Relaxed structures from a DFT study of the asymmetric 33.6° grain boundary (-2 -13 5)/(-3 -3 2) (Σ33) in fcc Cu

They can include metastable forms and reference structures, such as a clean host or a free molecule. Learned potentials proposed many of the starting structures, and made any amorphous part.

A form of the boundary (Cu256), relaxed in r2SCAN:
256
Lattice="7.5851 0 -0.003 0 11.8591 0.0015 -2.8045 -1.2489 33.1323" pbc="T T T"
Cu 0 0 0
Cu 2.955 8.598 0.077
Cu 5.898 5.403 0.284
Cu 1.262 2.178 0.408
Cu 4.218 10.767 0.476
Cu 7.164 7.534 0.618
Cu 2.53 4.337 0.798
Cu 5.47 1.095 0.898
Cu 0.84 9.681 0.98
Cu 3.798 6.46 1.139
Cu 6.733 3.265 1.313
Cu 2.1 -0.003 1.371
Cu 5.063 8.601 1.49
Cu 0.419 5.397 1.665
Cu 3.37 2.183 1.808
Cu 6.311 10.776 1.886
Cu 1.693 7.513 1.983
Cu 4.633 4.351 2.228
Cu -0.03 1.089 2.259
Cu 2.959 9.685 2.347
Cu 5.912 6.469 2.585
Cu 4.207 -0.016 2.744
Cu 1.266 3.288 2.691
Cu 7.163 8.608 2.908
Cu 2.539 5.39 3.132
Cu 5.466 2.188 3.202
Cu 0.818 10.793 3.24
Cu 3.807 7.486 3.4
Cu 2.062 1.1 3.621
Cu 6.744 4.337 3.646
Cu 5.049 9.683 3.755
Cu 0.455 6.427 3.939
Cu 3.36 3.259 4.116
Cu 6.302 0.056 4.235
Cu 1.701 8.624 4.176
Cu 0.026 2.176 4.489
Cu 4.688 5.411 4.598
Cu 2.873 10.732 4.643
Cu 4.075 1.061 4.921
Cu 5.926 7.612 4.891
Cu 1.23 4.248 5.133
Cu -0.383 9.792 5.173
Cu 0.897 0.037 5.515
Cu 2.582 6.316 5.519
Cu 5.569 3.204 5.583
Cu 3.697 8.524 5.556
Cu 4.918 10.771 5.948
Cu 6.798 5.499 5.954
Cu 0.573 7.667 5.995
Cu 2.118 2.09 6.139
Cu 3.451 4.109 6.387
Cu -0.273 1.923 6.803
Cu 2.842 -0.137 6.997
Cu 4.984 1.191 7.012
Cu 4.865 6.989 7.087
Cu 1.185 9.744 7.243
Cu 6.872 11.429 7.179
Cu 6.153 9.107 7.288
Cu 1.187 5.178 7.554
Cu 3.699 9.505 7.631
Cu 2.369 7.462 7.736
Cu -0.228 7.183 8.053
Cu 6.109 5.183 8.237
Cu 3.58 5.359 8.327
Cu 4.897 3.142 8.448
Cu 2.387 3.132 8.461
Cu 1.15 0.937 8.661
Cu -0.076 3.258 8.68
Cu 3.656 1.017 9.007
Cu 6.269 1.073 9.035
Cu 5.012 10.752 9.204
Cu -0.098 10.638 9.335
Cu 2.414 10.7 9.311
Cu 1.121 8.528 9.653
Cu 3.656 8.484 9.746
Cu 6.154 8.524 9.715
Cu 2.336 6.397 10.092
Cu 4.923 6.386 10.083
Cu -0.153 6.302 10.201
Cu 1.172 4.24 10.47
Cu 3.662 4.2 10.465
Cu 6.166 4.193 10.514
Cu 2.373 2.062 10.801
Cu -0.096 2.072 10.88
Cu 4.923 2.066 10.866
Cu 1.133 -0.082 11.176
Cu 3.67 -0.103 11.218
Cu 6.197 -0.1 11.226
Cu -0.135 9.604 11.608
Cu 2.382 9.612 11.594
Cu 4.914 9.623 11.584
Cu 1.12 7.464 12.002
Cu 3.651 7.452 12.003
Cu 6.173 7.461 12.009
Cu -0.133 5.279 12.42
Cu 2.396 5.303 12.374
Cu 4.92 5.3 12.383
Cu 3.652 3.139 12.747
Cu 1.141 3.141 12.76
Cu 6.186 3.131 12.774
Cu -0.132 0.98 13.133
Cu 2.39 0.984 13.106
Cu 4.923 0.979 13.132
Cu 1.126 10.694 13.497
Cu 3.65 10.692 13.508
Cu 6.18 10.686 13.51
Cu -0.142 8.543 13.907
Cu 2.386 8.544 13.896
Cu 4.914 8.544 13.892
Cu 1.128 6.387 14.286
Cu 3.651 6.385 14.285
Cu 6.181 6.385 14.29
Cu -0.137 4.218 14.677
Cu 2.389 4.228 14.661
Cu 4.916 4.224 14.658
Cu 1.127 2.064 15.036
Cu 3.651 2.064 15.028
Cu 6.181 2.063 15.045
Cu -0.14 -0.091 15.416
Cu 2.384 -0.086 15.414
Cu 4.914 -0.087 15.419
Cu 1.122 9.623 15.805
Cu 3.649 9.622 15.803
Cu 6.175 9.623 15.806
Cu -0.142 7.468 16.191
Cu 2.383 7.47 16.191
Cu 4.911 7.47 16.181
Cu 1.12 5.309 16.567
Cu 3.648 5.306 16.564
Cu 6.176 5.307 16.563
Cu 2.384 3.145 16.94
Cu 4.91 3.147 16.94
Cu -0.144 3.144 16.95
Cu -1.407 0.992 17.325
Cu 1.118 0.992 17.329
Cu 3.645 0.991 17.326
Cu -0.146 10.702 17.712
Cu 2.383 10.7 17.717
Cu 4.908 10.705 17.716
Cu -1.413 8.551 18.087
Cu 1.117 8.55 18.103
Cu 3.641 8.55 18.096
Cu -0.149 6.391 18.473
Cu 2.378 6.387 18.47
Cu 4.905 6.396 18.454
Cu -1.413 4.229 18.841
Cu 1.117 4.23 18.846
Cu 3.64 4.227 18.845
Cu -0.146 2.071 19.239
Cu 2.381 2.071 19.235
Cu 4.91 2.072 19.225
Cu -1.412 -0.072 19.622
Cu 1.117 -0.078 19.624
Cu 3.642 -0.08 19.634
Cu -0.155 9.636 19.999
Cu 2.377 9.631 20.025
Cu 4.899 9.635 19.998
Cu -1.418 7.483 20.358
Cu 1.115 7.475 20.384
Cu 3.627 7.473 20.371
Cu -0.152 5.314 20.749
Cu 4.9 5.335 20.711
Cu 2.372 5.311 20.758
Cu -1.405 3.154 21.123
Cu 1.116 3.162 21.129
Cu 3.648 3.151 21.129
Cu -0.147 0.991 21.547
Cu 2.386 1.002 21.538
Cu 4.902 1.011 21.523
Cu -1.429 10.715 21.905
Cu 1.098 10.717 21.913
Cu 3.634 10.696 21.955
Cu -0.155 8.548 22.265
Cu 4.863 8.542 22.251
Cu 2.394 8.552 22.331
Cu -1.398 6.422 22.618
Cu 1.106 6.415 22.666
Cu 3.596 6.374 22.661
Cu 4.92 4.312 22.93
Cu -0.156 4.228 23.048
Cu 2.432 4.217 23.039
Cu -1.386 2.09 23.417
Cu 1.112 2.13 23.385
Cu 3.646 2.087 23.478
Cu 2.353 -0.085 23.821
Cu 4.865 -0.024 23.796
Cu -0.244 -0.138 23.928
Cu -1.501 9.541 24.096
Cu 1.112 9.598 24.124
Cu 4.844 7.357 24.452
Cu 3.617 9.678 24.471
Cu -0.13 7.472 24.684
Cu 2.38 7.483 24.671
Cu 1.188 5.255 24.804
Cu -1.342 5.432 24.894
Cu 4.996 3.431 25.078
Cu 2.399 3.152 25.396
Cu 1.068 1.109 25.5
Cu 3.581 5.436 25.577
Cu -1.385 1.507 25.843
Cu 3.583 0.87 25.888
Cu -2.104 -0.815 25.952
Cu -0.097 3.625 26.044
Cu -0.216 9.423 26.12
Cu 1.926 10.751 26.134
Cu 5.04 8.691 26.329
Cu 1.316 6.505 26.744
Cu 2.649 8.525 26.992
Cu 4.195 2.947 27.136
Cu -0.15 -0.157 27.183
Cu -2.03 5.115 27.177
Cu -0.801 7.41 27.548
Cu 1.071 2.09 27.575
Cu 2.185 4.298 27.613
Cu 3.871 10.577 27.617
Cu 5.15 0.822 27.958
Cu 3.537 6.367 27.998
Cu -1.159 3.002 28.24
Cu 0.693 9.553 28.211
Cu 1.894 -0.118 28.488
Cu 0.079 5.203 28.533
Cu 4.742 8.438 28.642
Cu -1.534 10.558 28.896
Cu 3.066 1.99 28.955
Cu 1.408 7.355 29.016
Cu 4.313 4.187 29.193
Cu -0.282 0.931 29.376
Cu -1.976 6.277 29.485
Cu 2.706 9.514 29.511
Cu 0.961 3.128 29.731
Cu 3.95 -0.179 29.891
Cu -0.699 8.426 29.93
Cu 2.229 5.224 30
Cu -2.395 2.006 30.224
Cu 3.501 7.327 30.441
Cu 0.56 10.63 30.387
Cu -1.144 4.145 30.546
Cu 1.809 0.93 30.784
Cu 0.134 6.264 30.904
Cu 4.798 9.526 30.872
Cu 3.074 3.101 31.148
Cu -1.544 -0.161 31.245
Cu 1.397 8.431 31.323
Cu 4.348 5.217 31.466
Cu -0.296 2.013 31.641
Cu -1.966 7.349 31.818
Cu 2.668 10.617 31.761
Cu 0.97 4.154 31.992
Cu 3.928 0.933 32.151
Cu -0.702 9.52 32.233
Cu 2.237 6.277 32.334
Cu -2.397 3.08 32.513
Cu 0.549 -0.153 32.655
Cu 3.505 8.436 32.724
Cu -1.13 5.211 32.847
Cu 1.813 2.017 33.054
